Relaxed structures from a DFT study of a free-standing (110) film of 10 cation layers cut from rock salt (Fm-3m) MgO; 2×2 cell, with 2 NH3 taken up on each face per 50 Å² cell

They can include metastable forms, forms that only their symmetry keeps from distorting, and reference structures, such as a clean host or a free molecule. Many lattices were held, and may come from another functional. Learned potentials proposed many of the starting structures, and made any amorphous part.

A film (12 H, 40 Mg, 4 N and 40 O atoms), relaxed in r2SCAN+rVV10:
96
Lattice="5.9211 0 0 0 8.3737 0 0 0 31.6" pbc="T T F"
H 3.118 1.31 6.983
H 2.786 2.886 6.986
H 2.788 5.495 6.984
H 3.12 7.071 6.984
N 2.953 2.097 7.604
N 2.954 6.283 7.605
H 1.861 0.003 8.31
H 4.047 4.19 8.311
O 1.494 0.003 9.199
Mg 4.341 1.958 9.164
Mg 1.568 2.234 9.166
O 4.416 4.189 9.199
Mg 1.568 6.145 9.165
Mg 4.341 6.421 9.165
O 4.427 0.003 9.257
O 1.483 4.19 9.258
O 5.915 2.096 10.533
O 5.916 6.283 10.532
Mg 2.984 0.003 10.645
Mg 5.895 0.003 10.567
Mg 0.015 4.189 10.567
Mg 2.926 4.189 10.645
O 2.955 2.096 10.66
O 2.955 6.283 10.66
O 1.464 0.003 12.076
O 4.443 0.002 12.131
Mg 1.471 2.095 12.099
Mg 4.44 2.097 12.099
O 1.467 4.189 12.132
O 4.446 4.189 12.075
Mg 1.471 6.284 12.099
Mg 4.44 6.282 12.099
Mg 2.956 0.003 13.582
Mg 5.914 0.002 13.573
O 2.954 2.096 13.582
O 5.915 2.096 13.568
Mg 2.953 4.189 13.583
Mg 5.916 4.19 13.573
O 2.954 6.283 13.585
O 5.916 6.283 13.565
O 1.473 0.003 15.057
O 4.436 0.003 15.065
Mg 1.475 2.097 15.06
Mg 4.433 2.095 15.058
O 1.473 4.189 15.069
O 4.436 4.189 15.054
Mg 1.474 6.281 15.06
Mg 4.434 6.284 15.058
Mg 2.955 0.004 16.541
Mg 5.913 0.001 16.539
O 2.953 2.096 16.534
O 5.916 2.096 16.542
Mg 2.954 4.188 16.541
Mg 5.914 4.191 16.539
O 2.953 6.283 16.546
O 5.916 6.283 16.531
O 1.474 0.003 18.032
O 4.435 0.003 18.017
Mg 1.476 2.097 18.026
Mg 4.433 2.096 18.017
O 1.474 4.19 18.034
O 4.435 4.19 18.014
Mg 1.473 6.283 18.026
Mg 4.437 6.284 18.017
Mg 2.951 0.002 19.5
Mg 5.92 0.004 19.5
O 0.004 2.097 19.523
O 2.947 2.097 19.468
Mg 2.95 4.191 19.5
Mg 5.92 4.189 19.5
O 0.002 6.284 19.467
O 2.945 6.284 19.524
O 4.436 0.004 20.94
O 4.435 4.19 20.939
Mg 1.496 2.097 21.032
Mg 4.406 2.097 20.955
Mg 1.454 6.284 21.032
Mg 4.465 6.284 20.954
O 1.475 0.004 21.067
O 1.475 4.19 21.067
O 2.964 2.097 22.342
O 5.908 6.284 22.341
Mg 3.05 0.142 22.435
O 5.897 2.099 22.4
Mg 3.049 4.052 22.434
Mg 5.822 4.329 22.434
O 2.974 6.286 22.4
Mg 5.823 8.239 22.434
H 5.528 2.095 23.288
H 3.342 6.282 23.29
N 4.439 0.004 23.995
N 4.436 4.191 23.995
H 4.273 0.79 24.617
H 4.271 3.402 24.613
H 4.603 4.978 24.617
H 4.605 7.587 24.612

A film (12 H, 40 Mg, 4 N and 40 O atoms), relaxed in r2SCAN+rVV10:
96
Lattice="5.9211 0 0 0 8.3737 0 0 0 31.6" pbc="T T F"
H 3.073 1.281 6.984
H 2.811 2.88 6.999
H 0.112 5.467 6.985
H 5.772 7.066 6.999
N 2.934 2.073 7.605
N 5.894 6.259 7.605
H 1.567 0.044 8.25
H 4.526 4.23 8.25
Mg 4.329 1.954 9.161
Mg 1.576 2.244 9.176
O 4.449 4.163 9.206
Mg 1.369 6.141 9.161
Mg 4.537 6.431 9.176
O 1.488 8.35 9.205
O 4.44 0.005 9.26
O 1.48 4.191 9.261
O 0.003 2.092 10.543
O 2.963 6.279 10.543
Mg 5.896 0.021 10.601
Mg 0.028 4.171 10.609
Mg 2.936 4.208 10.601
Mg 2.989 8.358 10.609
O 2.96 2.096 10.656
O 5.92 6.283 10.656
O 1.482 0.001 12.072
O 4.442 0.002 12.131
Mg 1.487 2.094 12.101
Mg 4.437 2.096 12.099
O 1.482 4.189 12.132
O 4.442 4.188 12.072
Mg 1.477 6.283 12.099
Mg 4.448 6.281 12.101
Mg 0 -0.001 13.576
Mg 2.964 0.004 13.577
O 0.002 2.095 13.566
O 2.962 2.095 13.584
Mg 0.004 4.191 13.577
Mg 2.961 4.186 13.576
O 0.002 6.282 13.584
O 2.962 6.282 13.566
O 1.483 0.002 15.055
O 4.443 0.002 15.064
Mg 1.484 2.097 15.059
Mg 4.442 2.094 15.057
O 1.483 4.189 15.068
O 4.443 4.189 15.052
Mg 1.481 6.281 15.059
Mg 4.445 6.284 15.058
Mg 0.002 0.001 16.539
Mg 2.965 0.005 16.539
O 0.004 2.096 16.54
O 2.962 2.096 16.533
Mg 0.003 4.192 16.539
Mg 2.964 4.188 16.539
O 0.004 6.283 16.533
O 2.962 6.283 16.541
O 1.484 0.003 18.03
O 4.444 0.003 18.015
Mg 1.485 2.097 18.025
Mg 4.442 2.096 18.015
O 1.484 4.19 18.033
O 4.444 4.19 18.013
Mg 1.482 6.283 18.025
Mg 4.446 6.284 18.015
Mg 0.008 0.005 19.499
Mg 2.96 0.003 19.499
O 0.014 2.097 19.522
O 2.957 2.097 19.467
Mg 0.008 4.19 19.499
Mg 2.96 4.192 19.499
O 0.011 6.284 19.467
O 2.954 6.284 19.522
O 4.445 0.004 20.938
O 4.444 4.191 20.938
Mg 1.505 2.098 21.031
Mg 4.415 2.098 20.953
Mg 1.463 6.284 21.031
Mg 4.474 6.285 20.953
O 1.484 0.004 21.065
O 1.484 4.191 21.066
O 2.973 2.098 22.34
O 5.917 6.285 22.34
Mg 3.059 0.142 22.434
O 5.906 2.1 22.398
Mg 3.058 4.053 22.433
Mg 5.831 4.329 22.433
O 2.983 6.287 22.399
Mg 5.832 8.24 22.432
H 5.536 2.096 23.286
H 3.353 6.283 23.287
N 4.448 0.007 23.993
N 4.444 4.194 23.993
H 4.281 0.796 24.612
H 4.279 3.408 24.616
H 4.611 4.984 24.61
H 4.614 7.594 24.614

A film (12 H, 40 Mg, 4 N and 40 O atoms), relaxed in r2SCAN+rVV10:
96
Lattice="5.9211 0 0 0 8.3737 0 0 0 31.7" pbc="T T F"
H 2.796 1.301 6.987
H 3.127 2.877 6.984
H 3.124 5.488 6.986
H 2.792 7.064 6.986
N 2.963 2.09 7.606
N 2.958 6.276 7.607
H 4.054 0 8.311
H 1.869 4.188 8.312
Mg 1.576 1.953 9.166
Mg 4.349 2.231 9.166
O 1.501 4.183 9.201
Mg 4.347 6.141 9.167
Mg 1.574 6.417 9.168
O 4.423 8.369 9.2
O 4.434 4.186 9.26
O 1.49 8.372 9.26
O 0.001 2.092 10.534
O 0.001 6.279 10.535
Mg 2.991 4.185 10.647
Mg 5.902 4.186 10.569
Mg 0.022 8.372 10.569
Mg 2.933 8.372 10.647
O 2.962 2.091 10.661
O 2.962 6.278 10.662
Mg 1.478 2.093 12.101
Mg 4.447 2.091 12.101
O 1.471 4.186 12.078
O 4.45 4.186 12.134
Mg 1.478 6.278 12.103
Mg 4.447 6.28 12.102
O 1.474 8.372 12.134
O 4.453 8.372 12.078
O 0.002 2.092 13.567
O 2.963 2.092 13.584
Mg 0 4.186 13.576
Mg 2.965 4.186 13.585
O 0.002 6.279 13.571
O 2.963 6.279 13.588
Mg 0.003 8.372 13.576
Mg 2.96 8.372 13.585
Mg 1.483 2.091 15.058
Mg 4.442 2.094 15.059
O 1.481 4.187 15.056
O 4.444 4.187 15.071
Mg 1.483 6.28 15.063
Mg 4.442 6.278 15.064
O 1.481 8.371 15.067
O 4.444 8.371 15.06
O 0.001 2.092 16.531
O 2.964 2.092 16.534
Mg 0.003 4.187 16.542
Mg 2.963 4.187 16.543
O 0.001 6.279 16.545
O 2.964 6.279 16.549
Mg 0.003 8.372 16.542
Mg 2.961 8.372 16.543
Mg 1.483 2.092 18.014
Mg 4.443 2.093 18.02
O 1.482 4.195 18.017
O 4.443 4.194 18.036
Mg 1.483 6.28 18.023
Mg 4.443 6.279 18.032
O 1.482 8.364 18.019
O 4.443 8.365 18.034
Mg 2.966 0.005 19.502
Mg 5.92 0.006 19.502
O 2.969 2.093 19.464
O 5.917 2.093 19.464
Mg 2.966 4.18 19.502
Mg 5.92 4.18 19.502
O 2.972 6.28 19.526
O 5.915 6.28 19.526
O 1.483 4.215 20.946
O 1.483 8.344 20.946
Mg 1.482 2.093 20.966
Mg 4.443 2.093 21.027
Mg 1.483 6.28 20.959
Mg 4.443 6.28 21.019
O 4.444 4.226 21.068
O 4.444 8.333 21.068
O 0.008 2.093 22.311
O 2.957 2.093 22.311
Mg 0.096 0.161 22.435
Mg 2.871 0.161 22.434
Mg 0.095 4.024 22.435
Mg 2.871 4.025 22.434
O 0.002 6.28 22.418
O 2.964 6.279 22.417
H 0.242 6.279 23.347
H 2.723 6.28 23.346
N 1.484 4.264 23.993
N 1.484 8.293 23.993
H 1.485 0.795 24.513
H 1.484 3.386 24.509
H 1.484 4.978 24.716
H 1.484 7.576 24.713
